Relaxed structures: F-43m GaAs(100) on Fm-3m YN(100)

4 cells of GaAs(100) on 5 of YN(100), with [01-1] along [01-3]; the film is strained by −3.3% and −3.3% in the plane and +3.0% along its normal. The learned potential PET-MAD placed the film on the substrate, for up to three pairs of terminations. DFT then relaxed up to 6 Å on each side of the interface, with the rest of the substrate held and the rest of the film rigid, and the same atoms of each slab alone.

The interface (32 As, 32 Ga, 50 N and 50 Y atoms), relaxed in r2SCAN+rVV10:
164
Lattice="3.4554 6.9108 0 -6.9108 3.4554 0 0 0 60.48" pbc="T T F"
Y -1.728 1.726 7.492
N -3.46 3.452 7.529
N -0.005 3.452 7.529
Y -5.183 5.181 7.492
Y -1.728 5.181 7.492
Y 1.728 5.181 7.492
N -3.46 6.907 7.529
N -0.005 6.907 7.529
N 3.451 6.907 7.529
Y -1.728 8.636 7.492
N -1.733 1.727 9.856
Y -6.907 3.456 9.873
Y -3.452 3.456 9.873
Y 0.003 3.456 9.873
N -5.188 5.182 9.856
N -1.733 5.182 9.856
N 1.723 5.182 9.856
Y -3.452 6.911 9.873
Y 0.003 6.911 9.873
N -1.733 8.638 9.856
N 0 0 12.326
Y -1.728 1.728 12.326
N -3.455 3.455 12.326
N 0 3.455 12.326
Y -5.183 5.183 12.326
Y -1.728 5.183 12.326
Y 1.728 5.183 12.326
N -3.455 6.911 12.326
N 0 6.911 12.326
Y -1.728 8.639 12.326
Y 0 0 14.769
N -1.728 1.728 14.769
Y -3.455 3.455 14.769
Y 0 3.455 14.769
N -5.183 5.183 14.769
N -1.728 5.183 14.769
N 1.728 5.183 14.769
Y -3.455 6.911 14.769
Y 0 6.911 14.769
N -1.728 8.639 14.769
N 0 0 17.213
Y -1.728 1.728 17.213
N -3.455 3.455 17.213
N 0 3.455 17.213
Y -5.183 5.183 17.213
Y -1.728 5.183 17.213
Y 1.728 5.183 17.213
N -3.455 6.911 17.213
N 0 6.911 17.213
Y -1.728 8.639 17.213
Y 0 0 19.656
N -1.728 1.728 19.656
Y -3.455 3.455 19.656
Y 0 3.455 19.656
N -5.183 5.183 19.656
N -1.728 5.183 19.656
N 1.728 5.183 19.656
Y -3.455 6.911 19.656
Y 0 6.911 19.656
N -1.728 8.639 19.656
N 0 0 22.099
Y -1.728 1.728 22.099
N -3.455 3.455 22.099
N 0 3.455 22.099
Y -5.183 5.183 22.099
Y -1.728 5.183 22.099
Y 1.728 5.183 22.099
N -3.455 6.911 22.099
N 0 6.911 22.099
Y -1.728 8.639 22.099
Y 0 0 24.543
N -1.728 1.728 24.543
Y -3.455 3.455 24.543
Y 0 3.455 24.543
N -5.183 5.183 24.543
N -1.728 5.183 24.543
N 1.728 5.183 24.543
Y -3.455 6.911 24.543
Y 0 6.911 24.543
N -1.728 8.639 24.543
Y -1.752 1.75 26.962
N -3.457 3.454 27.03
N -0.027 3.481 26.993
Y -5.161 5.16 26.96
Y -1.724 5.199 27.009
Y 1.726 5.184 26.976
N -3.417 6.916 27.01
N -0.039 6.906 27.012
Y -1.732 8.621 27.007
N -3.429 10.341 26.993
N -1.688 1.667 29.209
N -5.221 5.245 29.207
N 1.728 5.184 29.269
Y -0.053 0.082 29.357
Y 0.051 3.374 29.358
Y -3.458 3.455 29.491
N -1.761 5.17 29.538
Y -3.568 6.92 29.467
Y 0.112 6.9 29.476
N -1.699 8.649 29.541
Ga -1.527 4.949 31.492
Ga -1.956 8.865 31.492
As -1.938 2.637 32.225
As -5.031 4.264 32.229
As 0.1 6.444 32.428
As -3.545 7.324 32.423
Ga -0.03 1.71 33.61
Ga 1.721 5.149 33.786
Ga -3.48 3.447 33.936
Ga -1.724 6.891 34.017
As 0.815 3.399 35.207
As 2.603 6.918 35.205
As -2.604 5.144 35.397
As -0.878 8.65 35.398
Ga -4.374 6.047 36.75
Ga 0.887 7.734 36.749
Ga -0.846 4.27 36.766
Ga -2.643 9.513 36.766
As -1.745 2.572 38.216
As -5.2 4.3 38.216
As -0.017 6.028 38.216
As -3.472 7.755 38.216
Ga -0.017 1.708 39.672
Ga -3.472 3.436 39.672
Ga 1.711 5.164 39.672
Ga -1.744 6.891 39.672
As 0.847 3.436 41.127
As -2.608 5.164 41.127
As 2.575 6.891 41.127
As -0.881 8.619 41.127
Ga -0.881 4.3 42.582
Ga -4.336 6.028 42.582
Ga 0.847 7.755 42.582
Ga -2.608 9.483 42.582
As -1.745 2.572 44.037
As -5.2 4.3 44.037
As -0.017 6.028 44.037
As -3.472 7.755 44.037
Ga -0.017 1.708 45.493
Ga -3.472 3.436 45.493
Ga 1.711 5.164 45.493
Ga -1.744 6.891 45.493
As 0.847 3.436 46.948
As -2.608 5.164 46.948
As 2.575 6.891 46.948
As -0.881 8.619 46.948
Ga -0.881 4.3 48.403
Ga -4.336 6.028 48.403
Ga 0.847 7.755 48.403
Ga -2.608 9.483 48.403
As -1.75 2.567 49.848
As -5.198 4.307 49.848
As -0.015 6.035 49.848
As -3.478 7.75 49.848
Ga -0.019 1.708 51.334
Ga -3.476 3.434 51.336
Ga 1.707 5.162 51.336
Ga -1.746 6.891 51.334
As 0.536 3.588 52.876
As -2.309 5.014 52.876
As 2.874 6.742 52.876
As -1.192 8.771 52.876
Ga -4.341 6.029 52.994
Ga 0.842 7.757 52.994

The strained slab of F-43m GaAs(100) alone (32 As and 32 Ga atoms), relaxed in r2SCAN+rVV10:
64
Lattice="3.4554 6.9108 0 -6.9108 3.4554 0 0 0 34.56" pbc="T T F"
Ga -0.889 4.3 6.814
Ga -2.617 9.483 6.813
As -1.915 2.249 6.974
As -5.047 4.624 6.973
As 0.137 6.351 6.974
As -3.643 7.432 6.972
Ga -0.025 1.708 8.527
Ga -3.481 3.437 8.528
Ga 1.703 5.164 8.528
Ga -1.754 6.892 8.527
As 0.828 3.442 10.005
As -2.606 5.159 10.005
As 2.577 6.886 10.005
As -0.9 8.625 10.005
Ga -0.889 4.3 11.468
Ga -4.345 6.028 11.451
Ga 0.838 7.756 11.452
Ga -2.617 9.483 11.468
As -1.754 2.573 12.917
As -5.209 4.301 12.917
As -0.026 6.028 12.917
As -3.481 7.756 12.917
Ga -0.026 1.709 14.372
Ga -3.481 3.437 14.372
Ga 1.702 5.164 14.372
Ga -1.754 6.892 14.372
As 0.838 3.437 15.827
As -2.617 5.164 15.827
As 2.566 6.892 15.827
As -0.89 8.62 15.827
Ga -0.89 4.301 17.282
Ga -4.345 6.028 17.282
Ga 0.838 7.756 17.282
Ga -2.617 9.484 17.282
As -1.754 2.573 18.737
As -5.209 4.301 18.737
As -0.026 6.028 18.737
As -3.481 7.756 18.737
Ga -0.026 1.709 20.193
Ga -3.481 3.437 20.193
Ga 1.702 5.164 20.193
Ga -1.754 6.892 20.193
As 0.838 3.437 21.648
As -2.617 5.164 21.648
As 2.566 6.892 21.648
As -0.89 8.62 21.648
Ga -0.89 4.301 23.103
Ga -4.345 6.028 23.103
Ga 0.838 7.756 23.103
Ga -2.617 9.484 23.103
As -1.759 2.567 24.549
As -5.207 4.308 24.548
As -0.024 6.035 24.548
As -3.486 7.751 24.549
Ga -0.028 1.709 26.034
Ga -3.485 3.435 26.036
Ga 1.698 5.162 26.036
Ga -1.755 6.892 26.034
As 0.527 3.588 27.576
As -2.318 5.014 27.576
As 2.865 6.742 27.576
As -1.201 8.772 27.576
Ga -4.35 6.03 27.694
Ga 0.833 7.758 27.694

The interface (32 As, 32 Ga, 50 N and 50 Y atoms), relaxed in r2SCAN+rVV10:
164
Lattice="3.4554 6.9108 0 -6.9108 3.4554 0 0 0 61.44" pbc="T T F"
Y -1.728 1.726 6.564
N -3.46 3.452 6.601
N -0.005 3.452 6.601
Y -5.183 5.181 6.564
Y -1.728 5.181 6.564
Y 1.728 5.181 6.564
N -3.46 6.907 6.601
N -0.005 6.907 6.601
N 3.451 6.907 6.601
Y -1.728 8.636 6.564
N -1.733 1.727 8.928
Y -6.907 3.456 8.946
Y -3.452 3.456 8.946
Y 0.003 3.456 8.946
N -5.188 5.182 8.928
N -1.733 5.182 8.928
N 1.723 5.182 8.928
Y -3.452 6.911 8.946
Y 0.003 6.911 8.946
N -1.733 8.638 8.928
N 0 0 11.399
Y -1.728 1.728 11.399
N -3.455 3.455 11.399
N 0 3.455 11.399
Y -5.183 5.183 11.399
Y -1.728 5.183 11.399
Y 1.728 5.183 11.399
N -3.455 6.911 11.399
N 0 6.911 11.399
Y -1.728 8.639 11.399
Y 0 0 13.842
N -1.728 1.728 13.842
Y -3.455 3.455 13.842
Y 0 3.455 13.842
N -5.183 5.183 13.842
N -1.728 5.183 13.842
N 1.728 5.183 13.842
Y -3.455 6.911 13.842
Y 0 6.911 13.842
N -1.728 8.639 13.842
N 0 0 16.286
Y -1.728 1.728 16.286
N -3.455 3.455 16.286
N 0 3.455 16.286
Y -5.183 5.183 16.286
Y -1.728 5.183 16.286
Y 1.728 5.183 16.286
N -3.455 6.911 16.286
N 0 6.911 16.286
Y -1.728 8.639 16.286
Y 0 0 18.729
N -1.728 1.728 18.729
Y -3.455 3.455 18.729
Y 0 3.455 18.729
N -5.183 5.183 18.729
N -1.728 5.183 18.729
N 1.728 5.183 18.729
Y -3.455 6.911 18.729
Y 0 6.911 18.729
N -1.728 8.639 18.729
N 0 0 21.172
Y -1.728 1.728 21.172
N -3.455 3.455 21.172
N 0 3.455 21.172
Y -5.183 5.183 21.172
Y -1.728 5.183 21.172
Y 1.728 5.183 21.172
N -3.455 6.911 21.172
N 0 6.911 21.172
Y -1.728 8.639 21.172
Y 0 0 23.616
N -1.728 1.728 23.616
Y -3.455 3.455 23.616
Y 0 3.455 23.616
N -5.183 5.183 23.616
N -1.728 5.183 23.616
N 1.728 5.183 23.616
Y -3.455 6.911 23.616
Y 0 6.911 23.616
N -1.728 8.639 23.616
Y -1.738 1.719 26.056
N -3.448 3.455 26.053
N 0.018 3.475 26.097
Y -5.17 5.19 26.052
Y -1.709 5.174 26.056
Y 1.731 5.182 26.06
N -3.472 6.909 26.084
N 0.014 6.901 26.088
Y -1.725 8.643 26.051
N -3.461 10.35 26.075
N -1.667 1.719 28.346
N -1.762 8.614 28.333
N -5.18 5.152 28.383
N -1.731 5.189 28.396
Y -0.045 3.402 28.491
Y -6.849 3.5 28.453
Y -3.446 3.477 28.481
N 1.688 5.195 28.478
Y -3.386 6.835 28.471
Y -0.046 6.982 28.514
As 1.987 5.094 30.378
As -3.534 1.91 30.983
Ga 0.627 4.766 32.459
Ga -4.11 7.075 32.534
Ga -1.961 1.643 32.687
Ga -4.75 2.912 32.71
As -4.181 4.96 33.817
As -0.683 3.261 33.874
As 0.979 6.623 33.988
As -2.569 8.296 33.989
Ga 1.004 2.299 35.348
Ga -2.458 4.105 35.323
Ga -0.758 7.519 35.402
Ga 2.701 5.8 35.458
As -3.322 2.366 36.817
As 1.836 4.031 36.85
As -1.608 5.787 36.844
As 0.131 0.624 36.854
Ga -1.602 1.474 38.297
Ga -5.058 3.202 38.297
Ga 0.126 4.929 38.297
Ga -3.33 6.657 38.297
As -0.738 3.202 39.752
As -4.194 4.929 39.752
As 0.989 6.657 39.752
As -2.466 8.385 39.752
Ga 0.989 2.338 41.207
Ga -2.466 4.066 41.207
Ga 2.717 5.793 41.207
Ga -0.738 7.521 41.207
As 0.125 0.61 42.663
As -3.33 2.338 42.663
As 1.853 4.066 42.663
As -1.602 5.793 42.663
Ga -1.602 1.474 44.118
Ga -5.058 3.202 44.118
Ga 0.126 4.929 44.118
Ga -3.33 6.657 44.118
As -0.738 3.202 45.573
As -4.194 4.929 45.573
As 0.989 6.657 45.573
As -2.466 8.385 45.573
Ga 0.989 2.338 47.028
Ga -2.466 4.066 47.028
Ga 2.717 5.793 47.028
Ga -0.738 7.521 47.028
As 0.125 0.61 48.483
As -3.33 2.338 48.483
As 1.853 4.066 48.483
As -1.602 5.793 48.483
Ga -1.62 1.483 49.943
Ga -5.04 3.193 49.938
Ga 0.143 4.921 49.938
Ga -3.348 6.666 49.943
As -0.743 3.207 51.415
As -4.196 4.927 51.416
As 0.987 6.655 51.416
As -2.471 8.39 51.415
Ga 0.779 1.926 52.797
Ga -2.265 4.474 52.81
Ga 2.918 6.202 52.81
Ga -0.948 7.109 52.797
As 0.077 0.638 54.613
As -1.651 5.821 54.613

The strained slab of F-43m GaAs(100) alone (32 As and 32 Ga atoms), relaxed in r2SCAN+rVV10:
64
Lattice="3.4554 6.9108 0 -6.9108 3.4554 0 0 0 38.4" pbc="T T F"
As -3.17 2.289 7.232
As -4.888 7.492 7.233
Ga -1.861 1.643 9.045
Ga -4.471 2.949 9.045
Ga 0.713 4.679 9.046
Ga -3.588 6.829 9.046
As -0.575 3.162 10.447
As -4.031 4.889 10.448
As 1.152 6.617 10.45
As -2.302 8.345 10.45
Ga -2.294 4.043 11.923
Ga -5.765 5.74 11.924
Ga -0.582 7.468 11.925
Ga -4.022 9.226 11.924
As -3.167 2.302 13.373
As -6.623 4.029 13.388
As -1.44 5.756 13.388
As -4.895 7.484 13.373
Ga -1.439 1.439 14.835
Ga -4.895 3.167 14.835
Ga 0.289 4.894 14.835
Ga -3.167 6.622 14.835
As -0.575 3.167 16.29
As -4.031 4.894 16.29
As 1.152 6.622 16.29
As -2.303 8.35 16.29
Ga 1.152 2.303 17.745
Ga -2.303 4.031 17.745
Ga 2.88 5.758 17.745
Ga -0.575 7.486 17.745
As -3.167 2.303 19.201
As -6.622 4.031 19.201
As 2.016 4.031 19.201
As -1.439 5.758 19.201
Ga -1.439 1.439 20.656
Ga -4.895 3.167 20.656
Ga 0.289 4.894 20.656
Ga -3.167 6.622 20.656
As -0.575 3.167 22.111
As -4.031 4.894 22.111
As 1.152 6.622 22.111
As -2.303 8.35 22.111
Ga 1.152 2.303 23.566
Ga -2.303 4.031 23.566
Ga 2.88 5.758 23.566
Ga -0.575 7.486 23.566
As -3.167 2.303 25.022
As -6.622 4.031 25.022
As 2.016 4.031 25.022
As -1.439 5.758 25.022
Ga -1.457 1.448 26.481
Ga -4.877 3.158 26.476
Ga 0.306 4.886 26.476
Ga -3.185 6.631 26.481
As -0.58 3.171 27.953
As -4.033 4.892 27.954
As 1.15 6.62 27.954
As -2.308 8.355 27.953
Ga 0.942 1.891 29.335
Ga -2.102 4.439 29.348
Ga 3.081 6.167 29.348
Ga -0.785 7.074 29.335
As 0.24 0.603 31.151
As -1.488 5.786 31.151
